Relaxed crystal structures

CrP2O6 (I4/mmm), relaxed in r2SCAN+U+rVV10:
{"group": "I4/mmm", "cell": {"a": 7.034, "c": 11.34}, "sites": [["Cr", "4e", 0, 0, 0.1212], ["P", "8h", 0.2779, 0.2779, 0], ["O", "16m", 0.2007, 0.2007, 0.1129], ["O", "8j", 0.2519, 0.5, 0]]}

CrSi2O5 (C2/m), relaxed in r2SCAN+U+rVV10:
{"group": "C2/m", "cell": {"a": 8.918, "b": 5.41, "c": 9.874, "beta": 99.86}, "sites": [["Cr", "4e", 0.25, 0.25, 0], ["Si", "4i", 0.3841, 0, 0.304], ["Si", "4i", 0.7321, 0, 0.3042], ["O", "4i", 0.3337, 0, 0.1375], ["O", "4i", 0.7189, 0, 0.1377], ["O", "4i", 0.5662, 0, 0.3472], ["O", "8j", 0.3196, 0.2501, 0.3638]]}

CrSi2O5 (C2/m), relaxed in r2SCAN+U+rVV10:
{"group": "C2/m", "cell": {"a": 5.408, "b": 8.833, "c": 9.827, "beta": 98.65}, "sites": [["Cr", "4e", 0.25, 0.25, 0], ["Si", "8j", 0.0871, 0.326, 0.3046], ["O", "8j", 0.0376, 0.308, 0.1378], ["O", "4i", 0.637, 0, 0.3486], ["O", "8j", 0.3384, 0.2317, 0.3631]]}

Fe2Cr2O9 (C2/m), relaxed in r2SCAN+U+rVV10:
{"group": "C2/m", "cell": {"a": 10.047, "b": 6.108, "c": 6.461, "beta": 101.82}, "sites": [["Fe", "4i", 0.0565, 0, 0.2772], ["Cr", "4i", 0.2838, 0, 0.7611], ["O", "2a", 0, 0, 0], ["O", "4i", 0.1168, 0, 0.6329], ["O", "4i", 0.2955, 0, 0.0072], ["O", "8j", 0.1433, 0.2811, 0.3149]]}

Fe2Cr2O9 (P-1), relaxed in r2SCAN+U+rVV10:
{"group": "P-1", "cell": {"a": 4.801, "b": 5.873, "c": 6.379, "alpha": 75.42, "beta": 76.48, "gamma": 72.03}, "sites": [["Fe", "2i", 0.1041, 0.909, 0.2635], ["Cr", "2i", 0.4328, 0.3023, 0.3482], ["O", "1a", 0, 0, 0], ["O", "2i", 0.2018, 0.2907, 0.5774], ["O", "2i", 0.2196, 0.8244, 0.5894], ["O", "2i", 0.3679, 0.1404, 0.201], ["O", "2i", 0.3916, 0.5881, 0.2231]]}

Cr2Si4O11 (C2/m), relaxed in r2SCAN+U+rVV10:
{"group": "C2/m", "cell": {"a": 5.493, "b": 8.591, "c": 9.843, "beta": 98.31}, "sites": [["Cr", "4g", 0, 0.294, 0], ["Si", "8j", 0.3117, 0.1847, 0.2976], ["O", "2b", 0, 0.5, 0], ["O", "8j", 0.2804, 0.2391, 0.137], ["O", "4i", 0.2794, 0, 0.3124], ["O", "8j", 0.5903, 0.2324, 0.3648]]}

Cr2Ru2O11 (R32), relaxed in r2SCAN+U+rVV10:
{"group": "R32", "cell": {"a": 4.999, "c": 26.67}, "sites": [["Ru", "6c", 0, 0, 0.37], ["Cr", "6c", 0, 0, 0.1037], ["O", "6c", 0, 0, 0.1624], ["O", "9d", 0.3734, 0, 0], ["O", "18f", 0.2893, 0.3354, 0.0824]]}

Cr2Ru2O11 (Pmmn), relaxed in r2SCAN+U+rVV10:
{"group": "Pmmn", "origin": 2, "cell": {"a": 7.173, "b": 7.254, "c": 7.455}, "sites": [["Ru", "4c", 0, 0, 0], ["Cr", "4e", 0.25, 0.0127, 0.3633], ["O", "8g", 0.0585, 0.9462, 0.2558], ["O", "4e", 0.25, 0.0534, 0.9619], ["O", "4f", 0.9558, 0.25, 0.0594], ["O", "4e", 0.25, 0.9295, 0.5553], ["O", "2a", 0.25, 0.25, 0.3726]]}

Cr2Os2O11 (R-3m), relaxed in r2SCAN+U+rVV10:
{"group": "R-3m", "cell": {"a": 5.408, "c": 23.445}, "sites": [["Cr", "6c", 0, 0, 0.3835], ["Os", "6c", 0, 0, 0.1248], ["O", "6c", 0, 0, 0.3164], ["O", "9d", 0.5, 0, 0.5], ["O", "18h", 0.1655, 0.8345, 0.0745]]}

Cr2Ru2O11 (R-3m), relaxed in r2SCAN+U+rVV10:
{"group": "R-3m", "cell": {"a": 5.397, "c": 23.472}, "sites": [["Cr", "6c", 0, 0, 0.3842], ["Ru", "6c", 0, 0, 0.1257], ["O", "6c", 0, 0, 0.3172], ["O", "9d", 0.5, 0, 0.5], ["O", "18h", 0.1655, 0.8345, 0.0744]]}

Cr2Ru2O11 (P-1), relaxed in r2SCAN+U+rVV10:
{"group": "P-1", "cell": {"a": 4.93, "b": 5.048, "c": 9.23, "alpha": 82.8, "beta": 101.64, "gamma": 119.51}, "sites": [["Ru", "2i", 0.3413, -0.0017, 0.12], ["Cr", "2i", 0.0779, 0.3266, 0.3144], ["O", "1a", 0, 0, 0], ["O", "2i", 0.6198, 0.2684, -0.008], ["O", "2i", 0.7165, 0.0355, 0.2644], ["O", "2i", 0.3498, 0.2894, 0.2482], ["O", "2i", 0.0886, 0.6542, 0.2441], ["O", "2i", 0.1598, 0.336, 0.4871]]}

Cr2Ru2O11 (R-3c), relaxed in r2SCAN+U+rVV10:
{"group": "R-3c", "cell": {"a": 5, "c": 53.171}, "sites": [["Ru", "12c", 0, 0, 0.065], ["Cr", "12c", 0, 0, 0.302], ["O", "12c", 0, 0, 0.3314], ["O", "18e", 0.6265, 0, 0.25], ["O", "36f", 0.7108, 0.6646, 0.2913]]}
